Relaxed crystal structures

Fe2BO4 (Fd-3m), relaxed in r2SCAN+U:
{"group": "Fd-3m", "origin": 2, "cell": {"a": 7.835}, "sites": [["Fe", "16c", 0, 0, 0], ["B", "8b", 0.375, 0.375, 0.375], ["O", "32e", 0.2634, 0.2634, 0.2634]]}
